Relaxed point defects in BeCdZn2S4 (I-42m)

Each is one defect in a periodic cell, named by the atoms that it adds and removes. Nearby atoms may have rearranged, and its site needn't be the most stable one. Unless it was free, the lattice is the bulk crystal's, which may come from another functional.

P in place of one S atom (Be6Cd6PS23Zn12, charge +1), loosely relaxed in r2SCAN+rVV10:
48
Lattice="2.7078 -8.1235 -5.211 2.7078 8.1235 -5.211 8.1235 -2.7078 5.211" pbc="T T T"
S 4.674 -0.733 -8.927
Zn 8.076 -0.066 -7.813
Zn 5.375 2.677 -7.817
Zn 5.507 -2.663 -7.714
S 3.871 -3.877 -6.546
S 6.994 -1.55 -6.363
S 3.888 1.602 -6.375
Cd 5.474 -5.331 -5.341
Cd 5.437 0.025 -5.165
Cd 10.821 -0.024 -5.231
Be 8.104 2.686 -5.245
Be 8.15 -2.734 -5.11
Be 2.696 2.754 -5.135
S 6.924 -3.928 -3.87
S 3.902 -1.536 -3.941
S 9.348 -1.531 -3.859
S 6.952 1.545 -3.872
S 3.886 3.946 -3.863
P 3.542 -7.291 -3.747
Zn 2.719 -0.004 -2.672
Zn 8.104 -5.439 -2.563
Zn 5.386 -2.709 -2.591
Zn 8.136 -0.002 -2.584
Zn 5.408 2.727 -2.592
Zn 10.867 -2.595 -2.485
S 1.203 -1.237 -1.432
S 6.568 -6.643 -1.314
S 4.209 -4.258 -1.323
S 9.689 -4.233 -1.336
S 6.592 -1.181 -1.296
S 4.207 1.164 -1.291
S 9.689 1.219 -1.283
S 6.619 4.269 -1.268
Cd 7.971 2.555 -0.182
Be 10.825 -5.415 -0.005
Cd 2.691 -2.722 -0.042
Cd 8.141 -2.715 -0.031
Be 5.39 -0.037 0.005
S 9.65 -6.628 1.247
S 6.592 -4.244 1.227
S 4.194 -1.205 1.266
S 9.636 -1.175 1.286
S 6.561 1.18 1.3
Zn 8.116 -5.438 2.493
Zn 5.397 -2.729 2.508
Zn 8.115 0.001 2.548
S 6.885 -1.509 3.792
Be 8.168 -2.672 4.854

P in place of one S atom (Be6Cd6PS23Zn12, charge +3), relaxed in r2SCAN+rVV10:
48
Lattice="2.7078 -8.1235 -5.211 2.7078 8.1235 -5.211 8.1235 -2.7078 5.211" pbc="T T T"
Zn 5.587 -2.643 -7.967
Zn 8.499 -0.26 -7.537
Zn 5.356 2.442 -7.275
S 3.998 -3.642 -6.696
S 6.969 -1.502 -6.512
S 3.759 1.325 -6.302
Be 2.825 -2.558 -5.385
Cd 5.379 -5.225 -5.276
Be 8.125 -2.713 -5.215
Be 8.114 2.654 -5.187
Cd 5.391 5.345 -5.234
Cd 5.492 -0.064 -5.08
Cd 10.665 0.143 -5.078
Be 2.677 2.655 -5.106
P 3.012 -5.744 -4.325
S 12.411 -3.85 -3.96
S 6.961 -3.868 -3.919
S 3.899 -1.532 -3.898
S 9.306 -1.526 -3.919
S 6.962 1.525 -3.854
S 3.948 3.82 -3.911
Zn 7.822 5.033 -2.901
Zn 8.176 -5.386 -2.67
Zn 10.812 -2.726 -2.651
Zn 5.406 -2.736 -2.634
Zn 8.082 -0.056 -2.573
Zn 2.763 0.025 -2.642
Zn 5.381 2.62 -2.512
Zn 10.705 2.648 -2.477
S 6.6 -6.539 -1.364
S 1.221 -1.271 -1.393
S 4.247 -4.288 -1.282
S 9.613 -4.189 -1.328
S 6.541 -1.204 -1.3
S 9.653 1.082 -1.261
S 4.131 1.183 -1.179
S 6.617 4.162 -1.227
S 10.096 -9.295 -0.8
Be 10.642 5.048 -0.305
Cd 8.139 -2.64 -0.037
Be 5.425 -0.008 -0.009
Cd 8.149 2.617 0.068
S 9.933 -6.668 1.101
S 6.702 -4.302 1.246
S 4.263 -1.266 1.267
S 6.582 1.128 1.328
S 9.604 -1.195 1.368
Zn 8.251 0.17 2.58

P in place of one S atom (Be6Cd6PS23Zn12, atomic moments summing to 0.6 μB), relaxed in r2SCAN+rVV10:
48
Lattice="2.7078 -8.1235 -5.211 2.7078 8.1235 -5.211 8.1235 -2.7078 5.211" pbc="T T T"
Zn 5.43 -2.72 -7.78
S 3.9 -3.929 -6.461
S 6.965 -1.488 -6.532
S 3.9 1.553 -6.504
Be 2.711 -2.704 -5.201
Be 8.134 -2.688 -5.221
Cd 5.423 0.013 -5.221
Cd 5.398 5.425 -5.207
Cd 5.465 -5.42 -5.15
P 3.801 -7.004 -3.915
S 6.958 -3.858 -3.893
S 12.364 -3.903 -3.893
S 3.903 -1.513 -3.92
S 9.316 -1.517 -3.916
S 6.927 1.537 -3.908
S 3.884 3.893 -3.908
Zn 5.459 -8.065 -2.681
Zn 2.725 -5.404 -2.658
Zn 8.135 -5.404 -2.583
Zn 5.404 -2.696 -2.581
Zn 10.847 -2.683 -2.595
Zn 2.69 -0.011 -2.607
Zn 8.122 0.009 -2.612
Zn 5.397 2.709 -2.592
Zn 10.804 2.689 -2.631
Zn 8.109 5.39 -2.633
S 9.615 -9.67 -1.332
S 6.618 -6.592 -1.281
S 4.221 -4.218 -1.284
S 9.673 -4.221 -1.296
S 1.162 -1.217 -1.333
S 6.617 -1.177 -1.294
S 4.218 1.164 -1.279
S 9.635 1.186 -1.288
S 6.593 4.232 -1.291
Cd 8.147 -8.128 0
Be 5.405 -5.416 -0.012
Cd 8.13 -2.714 0.007
Be 5.429 -0.015 0.002
Be 10.826 0.004 -0.001
Cd 8.116 2.707 0.008
S 9.635 -6.575 1.285
S 6.593 -4.24 1.274
S 4.252 -1.199 1.279
S 9.648 -1.179 1.296
S 6.597 1.185 1.306
Zn 8.117 -0.011 2.612
Be 8.091 -2.748 5.139

P in place of one S atom (Be6Cd6PS23Zn12, charge +2, atomic moments summing to 0.6 μB), loosely relaxed in r2SCAN+rVV10:
48
Lattice="2.7078 -8.1235 -5.211 2.7078 8.1235 -5.211 8.1235 -2.7078 5.211" pbc="T T T"
S 4.669 -0.744 -8.949
Zn 5.506 -2.685 -7.707
Zn 8.123 -0.065 -7.721
Zn 5.349 2.729 -7.727
S 3.867 -3.876 -6.554
S 6.979 -1.545 -6.364
S 3.895 1.568 -6.377
Cd 5.55 -5.258 -5.396
Be 2.72 -2.713 -5.207
Cd 10.81 -0.033 -5.246
Be 8.104 2.683 -5.211
Be 8.164 -2.732 -5.11
Cd 5.435 0.01 -5.122
Be 2.7 2.759 -5.136
S 6.945 -3.907 -3.858
S 3.899 -1.55 -3.925
S 9.352 -1.528 -3.868
S 6.957 1.54 -3.862
S 3.889 3.949 -3.872
P 3.495 -7.35 -3.764
Zn 2.719 0.001 -2.68
Zn 8.132 -5.43 -2.576
Zn 5.405 -2.694 -2.586
Zn 8.138 -0.012 -2.577
Zn 5.412 2.728 -2.595
Zn 10.818 -2.603 -2.469
S 1.205 -1.241 -1.446
S 6.576 -6.61 -1.312
S 4.233 -4.265 -1.322
S 9.688 -4.243 -1.315
S 6.59 -1.175 -1.283
S 4.207 1.164 -1.304
S 9.699 1.21 -1.29
S 6.616 4.274 -1.275
Cd 7.957 2.532 -0.215
Cd 2.682 -2.729 -0.058
Cd 8.138 -2.711 -0.026
Be 5.384 -0.017 0.004
S 9.669 -6.668 1.237
S 6.593 -4.239 1.236
S 4.149 -1.179 1.251
S 9.644 -1.171 1.276
S 6.562 1.182 1.293
Zn 8.112 -5.451 2.494
Zn 5.369 -2.723 2.5
Zn 8.12 0.007 2.532
S 6.868 -1.497 3.763
Be 8.13 -2.687 4.807

P in place of one S atom (Be12Cd12PS47Zn24, charge -1), relaxed in r2SCAN+rVV10:
96
Lattice="-8.1235 -8.1235 -5.211 8.1235 -8.1235 -5.211 5.4157 -5.4157 10.4219" pbc="T T T"
P 1.148 -15.099 -9.129
Zn 0.044 -13.591 -7.854
S 1.524 -12.347 -6.483
Cd 0.003 -16.234 -5.268
Be 2.707 -13.54 -5.206
Cd 5.398 -10.851 -5.212
Cd -5.421 -10.783 -5.187
Cd -0.006 -10.835 -5.205
Be -2.715 -8.124 -5.205
Be 2.711 -8.123 -5.208
S 3.89 -17.788 -3.899
S 1.523 -14.733 -3.914
S -1.529 -12.365 -3.899
S 3.881 -12.364 -3.895
S -3.867 -9.306 -3.887
S 1.526 -9.299 -3.904
S 6.914 -9.336 -3.919
S -1.529 -6.941 -3.902
S 3.895 -6.94 -3.913
Zn 2.708 -16.254 -2.604
Zn 0.007 -13.547 -2.61
Zn 5.421 -13.544 -2.608
Zn -2.705 -10.832 -2.598
Zn 2.709 -10.831 -2.599
Zn 8.129 -10.816 -2.598
Zn -5.471 -8.077 -2.635
Zn -0.002 -8.12 -2.6
Zn 5.433 -8.119 -2.602
Zn -2.731 -5.416 -2.596
Zn 2.719 -5.418 -2.6
S 4.229 -15.059 -1.296
S 1.18 -12.014 -1.29
S 6.595 -12.015 -1.295
S 9.665 -9.678 -1.274
S -1.176 -9.649 -1.283
S 4.232 -9.647 -1.289
S -4.221 -6.6 -1.266
S 1.184 -6.592 -1.292
S 6.56 -6.576 -1.277
S -1.183 -4.237 -1.303
S 4.216 -4.216 -1.279
Cd 2.748 -18.957 0.018
Be 5.41 -16.252 0.002
Cd -2.698 -13.541 0.018
Cd 2.704 -13.544 0.01
Cd 8.109 -13.548 0.001
Be 0.004 -10.83 0.011
Be 5.422 -10.828 0.003
Be 10.826 -10.846 0.018
Cd -2.711 -8.128 0.017
Cd 2.709 -8.119 0.004
Be 0.003 -5.404 0.002
Be 5.395 -5.411 0.015
S 4.227 -17.405 1.318
S 1.17 -15.063 1.304
S 6.596 -15.073 1.306
S -1.176 -12.009 1.308
S 4.243 -12.015 1.295
S 9.639 -12.031 1.303
S 1.19 -9.648 1.303
S 6.606 -9.64 1.292
S -1.168 -6.593 1.298
S 4.219 -6.593 1.318
S 1.186 -4.225 1.301
Zn 8.129 -16.281 2.603
Zn 2.704 -16.243 2.609
Zn 10.826 -13.551 2.606
Zn 0.004 -13.53 2.635
Zn 5.416 -13.548 2.61
Zn -2.696 -10.83 2.637
Zn 2.708 -10.845 2.611
Zn 8.126 -10.829 2.604
Zn -0.006 -8.133 2.617
Zn 5.42 -8.125 2.605
Zn 2.697 -5.406 2.621
S 3.892 -14.721 3.926
S 9.294 -14.731 3.913
S 1.542 -12.35 3.912
S 6.941 -12.357 3.915
S 12.338 -12.371 3.89
S -1.521 -9.29 3.915
S 3.891 -9.305 3.909
S 9.314 -9.317 3.924
S 1.522 -6.943 3.917
S 6.945 -6.945 3.918
S 3.896 -3.896 3.931
Cd 5.402 -10.842 5.211
Be 2.707 -8.127 5.212
Be 8.129 -8.13 5.212
Cd -0.064 -10.897 5.299
S 1.533 -9.309 6.491
S 6.945 -9.323 6.496
S 3.891 -6.95 6.503
Zn 5.423 -8.136 7.806
S 6.584 -6.617 9.1
Be 5.406 -5.424 10.414
